Relaxed structures from a DFT study of NO adsorbed on bare rutile TiO2(110)

They can include metastable forms and reference structures, such as a clean host or a free molecule. Learned potentials proposed many of the starting structures, and made any amorphous part.

A slab (H12NO79Ti36, net moment 1 μB), relaxed in r2SCAN+rVV10 with the first 54 atoms held:
128
Lattice="10.9719 0 0 3.3121 10.4601 0 0 0 27" pbc="T T F"
H 0.693 0.504 5
H 3.074 2.247 5
H 5.455 3.991 5
H 7.835 5.734 5
H 10.216 7.477 5
H 12.597 9.221 5
H 6.201 1.511 5.433
O 2.484 1.582 5.391
O 4.865 3.325 5.391
H 8.581 3.255 5.433
H 10.962 4.998 5.433
O 7.245 5.068 5.391
H 2.371 6.741 5.433
O 9.626 6.812 5.391
H 4.751 8.485 5.433
O 12.007 8.555 5.391
H 7.132 10.228 5.433
O 3.415 10.299 5.391
O 6.676 0.872 6.001
O 9.057 2.615 6.001
O 11.438 4.358 6.001
O 2.846 6.102 6.001
O 5.227 7.845 6.001
O 7.608 9.588 6.001
Ti 0 0 7.27
Ti 5.486 0 7.27
O 9.032 0.152 7.27
O 4.321 1.591 7.27
Ti 2.381 1.743 7.27
Ti 7.867 1.743 7.27
O 11.413 1.895 7.27
O 6.701 3.335 7.27
Ti 4.761 3.487 7.27
Ti 10.247 3.487 7.27
O 2.821 3.639 7.27
O 9.082 5.078 7.27
Ti 1.656 5.23 7.27
Ti 7.142 5.23 7.27
O 5.202 5.382 7.27
O 11.463 6.821 7.27
Ti 4.037 6.973 7.27
Ti 9.523 6.973 7.27
O 7.583 7.125 7.27
O 2.871 8.565 7.27
Ti 6.417 8.717 7.27
Ti 11.903 8.717 7.27
O 9.963 8.869 7.27
O 5.252 10.308 7.27
O 6.676 0.872 8.538
O 9.057 2.615 8.538
O 11.438 4.358 8.538
O 2.846 6.102 8.538
O 5.227 7.845 8.538
O 7.608 9.588 8.538
O 2.399 1.726 9.307
O 4.785 3.473 9.305
O 7.164 5.215 9.308
O 9.544 6.957 9.305
O 11.931 8.706 9.308
O 3.334 10.445 9.309
Ti 1.224 0.822 10.484
Ti 3.607 2.571 10.456
O 2.435 4.178 10.549
Ti 5.993 4.317 10.468
O 4.815 5.92 10.549
Ti 8.376 6.062 10.468
O 7.197 7.663 10.55
Ti 10.761 7.808 10.456
O 9.577 9.408 10.549
Ti 13.145 9.557 10.486
O 8.644 0.691 10.556
O 4.741 1.027 10.563
O 11.025 2.436 10.553
O 7.121 2.772 10.564
O 9.503 4.515 10.564
O 11.883 6.257 10.563
O 3.293 8 10.568
O 5.674 9.743 10.568
Ti 6.708 0.836 10.685
Ti 9.09 2.581 10.686
Ti 11.473 4.321 10.684
Ti 2.879 6.067 10.684
Ti 5.261 7.807 10.684
Ti 7.643 9.552 10.683
O 2.399 1.74 11.838
O 4.777 3.478 11.844
O 7.158 5.222 11.847
O 9.538 6.965 11.844
O 11.914 8.702 11.841
O 3.33 10.453 11.851
O 6.695 0.853 12.529
O 9.077 2.601 12.53
O 11.461 4.337 12.53
O 2.871 6.077 12.53
O 5.256 7.814 12.529
O 7.637 9.563 12.528
Ti 2.403 1.727 13.63
Ti 4.78 3.471 13.637
Ti 7.162 5.215 13.641
Ti 9.541 6.957 13.637
Ti 11.918 8.697 13.632
Ti 3.323 10.444 13.686
O 9.067 0.09 13.941
O 2.854 8.577 13.938
O 5.26 10.336 13.928
O 4.316 1.618 13.957
Ti 7.883 1.731 14.011
O 11.474 1.848 13.959
O 6.695 3.36 13.964
Ti 10.269 3.474 14.011
O 2.877 3.585 13.968
O 9.072 5.099 13.963
Ti 1.679 5.212 14.014
O 5.255 5.327 13.976
O 11.449 6.841 13.956
Ti 4.06 6.952 14.01
O 7.63 7.067 13.974
Ti 6.44 8.702 14.007
O 10.009 8.809 13.969
Ti 8.819 10.443 14.014
O 6.698 0.855 15.077
O 9.091 2.58 15.078
O 11.458 4.342 15.079
O 2.865 6.091 15.077
O 5.228 7.859 15.078
O 7.621 9.578 15.077
N 3.362 10.394 16.128
O 0.858 0.343 16.813

A slab (H12NO79Ti36, net moment 1 μB), relaxed in r2SCAN+rVV10 with the first 54 atoms held:
128
Lattice="10.9719 0 0 3.3121 10.4601 0 0 0 27" pbc="T T F"
H 0.693 0.504 5
H 3.074 2.247 5
H 5.455 3.991 5
H 7.835 5.734 5
H 10.216 7.477 5
H 12.597 9.221 5
H 6.201 1.511 5.433
O 2.484 1.582 5.391
O 4.865 3.325 5.391
H 8.581 3.255 5.433
H 10.962 4.998 5.433
O 7.245 5.068 5.391
H 2.371 6.741 5.433
O 9.626 6.812 5.391
H 4.751 8.485 5.433
O 12.007 8.555 5.391
H 7.132 10.228 5.433
O 3.415 10.299 5.391
O 6.676 0.872 6.001
O 9.057 2.615 6.001
O 11.438 4.358 6.001
O 2.846 6.102 6.001
O 5.227 7.845 6.001
O 7.608 9.588 6.001
Ti 0 0 7.27
Ti 5.486 0 7.27
O 9.032 0.152 7.27
O 4.321 1.591 7.27
Ti 2.381 1.743 7.27
Ti 7.867 1.743 7.27
O 11.413 1.895 7.27
O 6.701 3.335 7.27
Ti 4.761 3.487 7.27
Ti 10.247 3.487 7.27
O 2.821 3.639 7.27
O 9.082 5.078 7.27
Ti 1.656 5.23 7.27
Ti 7.142 5.23 7.27
O 5.202 5.382 7.27
O 11.463 6.821 7.27
Ti 4.037 6.973 7.27
Ti 9.523 6.973 7.27
O 7.583 7.125 7.27
O 2.871 8.565 7.27
Ti 6.417 8.717 7.27
Ti 11.903 8.717 7.27
O 9.963 8.869 7.27
O 5.252 10.308 7.27
O 6.676 0.872 8.538
O 9.057 2.615 8.538
O 11.438 4.358 8.538
O 2.846 6.102 8.538
O 5.227 7.845 8.538
O 7.608 9.588 8.538
O 2.396 1.727 9.308
O 4.783 3.475 9.306
O 7.162 5.218 9.308
O 9.542 6.96 9.305
O 11.928 8.708 9.307
O 3.334 10.448 9.309
Ti 1.219 0.829 10.486
Ti 3.603 2.575 10.457
Ti 5.989 4.321 10.468
Ti 8.373 6.067 10.468
Ti 10.758 7.814 10.456
Ti 13.143 9.559 10.483
O 8.643 0.694 10.555
O 4.74 1.029 10.562
O 11.024 2.437 10.556
O 7.12 2.773 10.562
O 2.433 4.179 10.55
O 9.501 4.517 10.562
O 4.814 5.922 10.551
O 11.882 6.26 10.562
O 7.196 7.666 10.551
O 3.292 8.002 10.566
O 9.575 9.41 10.55
O 5.672 9.745 10.568
Ti 6.707 0.84 10.684
Ti 9.087 2.584 10.686
Ti 11.468 4.328 10.685
Ti 2.877 6.07 10.684
Ti 5.259 7.812 10.686
Ti 7.638 9.557 10.685
O 2.401 1.742 11.841
O 4.777 3.48 11.845
O 7.157 5.223 11.847
O 9.537 6.966 11.845
O 11.913 8.707 11.838
O 3.325 10.451 11.851
O 6.694 0.856 12.53
O 9.072 2.605 12.53
O 11.457 4.345 12.53
O 2.868 6.08 12.53
O 5.253 7.82 12.53
O 7.632 9.568 12.53
Ti 2.403 1.736 13.633
Ti 4.78 3.476 13.638
Ti 7.16 5.219 13.641
Ti 9.541 6.963 13.637
Ti 11.92 8.704 13.63
Ti 3.336 10.453 13.685
O 9.066 0.093 13.948
O 11.47 1.854 13.944
O 2.85 8.58 13.938
O 5.256 10.341 13.935
O 4.315 1.622 13.959
Ti 7.882 1.732 14.01
O 6.693 3.364 13.965
Ti 10.264 3.48 14.012
O 2.874 3.589 13.967
O 9.069 5.104 13.966
Ti 1.674 5.219 14.015
O 5.252 5.331 13.973
O 11.447 6.846 13.959
Ti 4.054 6.958 14.009
O 7.628 7.071 13.974
Ti 6.44 8.701 14.012
O 10.007 8.812 13.967
Ti 8.817 10.447 14.015
O 6.697 0.858 15.079
O 9.091 2.58 15.079
O 11.455 4.344 15.078
O 2.862 6.096 15.078
O 5.225 7.858 15.079
O 7.622 9.58 15.078
N 3.326 10.43 16.132
O 13.566 9.885 16.809

A slab (H12NO79Ti36, net moment 1 μB), relaxed in r2SCAN+rVV10 with the first 54 atoms held:
128
Lattice="10.9719 0 0 3.3121 10.4601 0 0 0 27" pbc="T T F"
H 0.693 0.504 5
H 3.074 2.247 5
H 5.455 3.991 5
H 7.835 5.734 5
H 10.216 7.477 5
H 12.597 9.221 5
H 6.201 1.511 5.433
O 2.484 1.582 5.391
O 4.865 3.325 5.391
H 8.581 3.255 5.433
H 10.962 4.998 5.433
O 7.245 5.068 5.391
H 2.371 6.741 5.433
O 9.626 6.812 5.391
H 4.751 8.485 5.433
O 12.007 8.555 5.391
H 7.132 10.228 5.433
O 3.415 10.299 5.391
O 6.676 0.872 6.001
O 9.057 2.615 6.001
O 11.438 4.358 6.001
O 2.846 6.102 6.001
O 5.227 7.845 6.001
O 7.608 9.588 6.001
Ti 0 0 7.27
Ti 5.486 0 7.27
O 9.032 0.152 7.27
O 4.321 1.591 7.27
Ti 2.381 1.743 7.27
Ti 7.867 1.743 7.27
O 11.413 1.895 7.27
O 6.701 3.335 7.27
Ti 4.761 3.487 7.27
Ti 10.247 3.487 7.27
O 2.821 3.639 7.27
O 9.082 5.078 7.27
Ti 1.656 5.23 7.27
Ti 7.142 5.23 7.27
O 5.202 5.382 7.27
O 11.463 6.821 7.27
Ti 4.037 6.973 7.27
Ti 9.523 6.973 7.27
O 7.583 7.125 7.27
O 2.871 8.565 7.27
Ti 6.417 8.717 7.27
Ti 11.903 8.717 7.27
O 9.963 8.869 7.27
O 5.252 10.308 7.27
O 6.676 0.872 8.538
O 9.057 2.615 8.538
O 11.438 4.358 8.538
O 2.846 6.102 8.538
O 5.227 7.845 8.538
O 7.608 9.588 8.538
O 2.398 1.729 9.308
O 4.783 3.475 9.306
O 7.163 5.218 9.308
O 9.543 6.96 9.306
O 11.927 8.706 9.308
O 3.333 10.447 9.309
Ti 1.223 0.831 10.478
Ti 3.605 2.578 10.461
Ti 5.99 4.322 10.469
Ti 8.372 6.067 10.468
Ti 10.755 7.812 10.462
Ti 13.137 9.557 10.479
O 8.643 0.693 10.555
O 4.739 1.029 10.562
O 11.024 2.437 10.555
O 7.12 2.773 10.563
O 2.433 4.179 10.551
O 9.501 4.517 10.563
O 4.814 5.922 10.552
O 11.882 6.26 10.562
O 7.196 7.665 10.552
O 3.291 8.002 10.567
O 9.575 9.409 10.551
O 5.672 9.746 10.566
Ti 6.706 0.84 10.685
Ti 9.088 2.584 10.687
Ti 11.468 4.327 10.687
Ti 2.877 6.07 10.685
Ti 5.258 7.813 10.687
Ti 7.639 9.557 10.687
O 2.4 1.74 11.842
O 4.777 3.48 11.845
O 7.157 5.223 11.847
O 9.537 6.966 11.845
O 11.914 8.707 11.841
O 3.328 10.453 11.851
O 6.693 0.856 12.529
O 9.074 2.604 12.529
O 11.457 4.343 12.53
O 2.868 6.079 12.529
O 5.253 7.822 12.529
O 7.631 9.569 12.53
Ti 2.401 1.734 13.635
Ti 4.779 3.476 13.639
Ti 7.16 5.219 13.641
Ti 9.541 6.962 13.639
Ti 11.92 8.706 13.636
Ti 3.334 10.451 13.667
O 9.071 0.096 13.945
O 2.854 8.583 13.935
O 5.251 10.34 13.943
O 4.313 1.621 13.96
Ti 7.882 1.731 14.01
O 11.468 1.85 13.953
O 6.692 3.363 13.963
Ti 10.264 3.476 14.014
O 2.873 3.588 13.968
O 9.069 5.104 13.964
Ti 1.673 5.219 14.016
O 5.251 5.33 13.972
O 11.448 6.846 13.959
Ti 4.054 6.959 14.01
O 7.629 7.071 13.973
Ti 6.437 8.703 14.014
O 10.008 8.813 13.967
Ti 8.816 10.447 14.016
O 6.698 0.857 15.078
O 9.085 2.586 15.079
O 11.455 4.345 15.079
O 2.861 6.097 15.078
O 5.229 7.851 15.079
O 7.622 9.579 15.079
O 3.294 10.405 16.18
N 13.472 9.822 16.765

A slab (H12NO79Ti36, net moment 1 μB), relaxed in r2SCAN+rVV10 with the first 54 atoms held:
128
Lattice="10.9719 0 0 3.3121 10.4601 0 0 0 27" pbc="T T F"
H 0.693 0.504 5
H 3.074 2.247 5
H 5.455 3.991 5
H 7.835 5.734 5
H 10.216 7.477 5
H 12.597 9.221 5
H 6.201 1.511 5.433
O 2.484 1.582 5.391
O 4.865 3.325 5.391
H 8.581 3.255 5.433
H 10.962 4.998 5.433
O 7.245 5.068 5.391
H 2.371 6.741 5.433
O 9.626 6.812 5.391
H 4.751 8.485 5.433
O 12.007 8.555 5.391
H 7.132 10.228 5.433
O 3.415 10.299 5.391
O 6.676 0.872 6.001
O 9.057 2.615 6.001
O 11.438 4.358 6.001
O 2.846 6.102 6.001
O 5.227 7.845 6.001
O 7.608 9.588 6.001
Ti 0 0 7.27
Ti 5.486 0 7.27
O 9.032 0.152 7.27
O 4.321 1.591 7.27
Ti 2.381 1.743 7.27
Ti 7.867 1.743 7.27
O 11.413 1.895 7.27
O 6.701 3.335 7.27
Ti 4.761 3.487 7.27
Ti 10.247 3.487 7.27
O 2.821 3.639 7.27
O 9.082 5.078 7.27
Ti 1.656 5.23 7.27
Ti 7.142 5.23 7.27
O 5.202 5.382 7.27
O 11.463 6.821 7.27
Ti 4.037 6.973 7.27
Ti 9.523 6.973 7.27
O 7.583 7.125 7.27
O 2.871 8.565 7.27
Ti 6.417 8.717 7.27
Ti 11.903 8.717 7.27
O 9.963 8.869 7.27
O 5.252 10.308 7.27
O 6.676 0.872 8.538
O 9.057 2.615 8.538
O 11.438 4.358 8.538
O 2.846 6.102 8.538
O 5.227 7.845 8.538
O 7.608 9.588 8.538
O 2.4 1.73 9.306
O 4.785 3.477 9.308
O 7.163 5.218 9.309
O 9.54 6.959 9.308
O 11.924 8.705 9.306
O 3.332 10.448 9.308
Ti 1.229 0.838 10.469
Ti 3.612 2.583 10.461
Ti 5.995 4.329 10.478
Ti 8.365 6.063 10.479
Ti 10.747 7.808 10.462
Ti 13.13 9.553 10.468
O 8.644 0.692 10.552
O 4.74 1.03 10.562
O 11.025 2.435 10.552
O 7.121 2.772 10.566
O 2.434 4.179 10.551
O 9.502 4.516 10.566
O 4.813 5.923 10.555
O 11.882 6.26 10.562
O 7.194 7.667 10.555
O 3.29 8.003 10.563
O 9.575 9.409 10.551
O 5.671 9.747 10.562
Ti 6.706 0.841 10.687
Ti 9.087 2.583 10.687
Ti 11.468 4.327 10.685
Ti 2.876 6.071 10.687
Ti 5.257 7.815 10.687
Ti 7.638 9.558 10.685
O 2.395 1.736 11.845
O 4.771 3.477 11.842
O 9.542 6.97 11.841
O 11.919 8.71 11.845
O 3.327 10.453 11.847
O 7.157 5.222 11.851
O 6.697 0.851 12.53
O 9.081 2.591 12.529
O 11.463 4.339 12.529
O 2.864 6.086 12.53
O 5.242 7.833 12.529
O 7.627 9.576 12.529
Ti 2.397 1.732 13.639
Ti 4.775 3.473 13.636
Ti 9.54 6.963 13.636
Ti 11.92 8.705 13.639
Ti 3.329 10.448 13.641
Ti 7.156 5.215 13.668
O 6.683 3.354 13.944
O 9.08 5.109 13.936
O 7.636 7.08 13.944
O 9.081 0.1 13.972
O 4.306 1.616 13.96
Ti 7.885 1.728 14.014
O 11.458 1.841 13.972
Ti 10.267 3.474 14.01
O 2.865 3.583 13.968
Ti 1.673 5.219 14.016
O 5.24 5.325 13.952
O 11.455 6.851 13.959
Ti 4.052 6.962 14.015
O 2.862 8.593 13.964
Ti 6.435 8.707 14.01
O 10.014 8.818 13.967
O 5.239 10.334 13.963
Ti 8.816 10.447 14.016
O 6.692 0.863 15.079
O 9.062 2.623 15.079
O 11.449 4.351 15.078
O 2.865 6.089 15.079
O 5.258 7.818 15.079
O 7.626 9.571 15.078
O 7.202 5.241 16.177
N 7.992 5.822 16.769
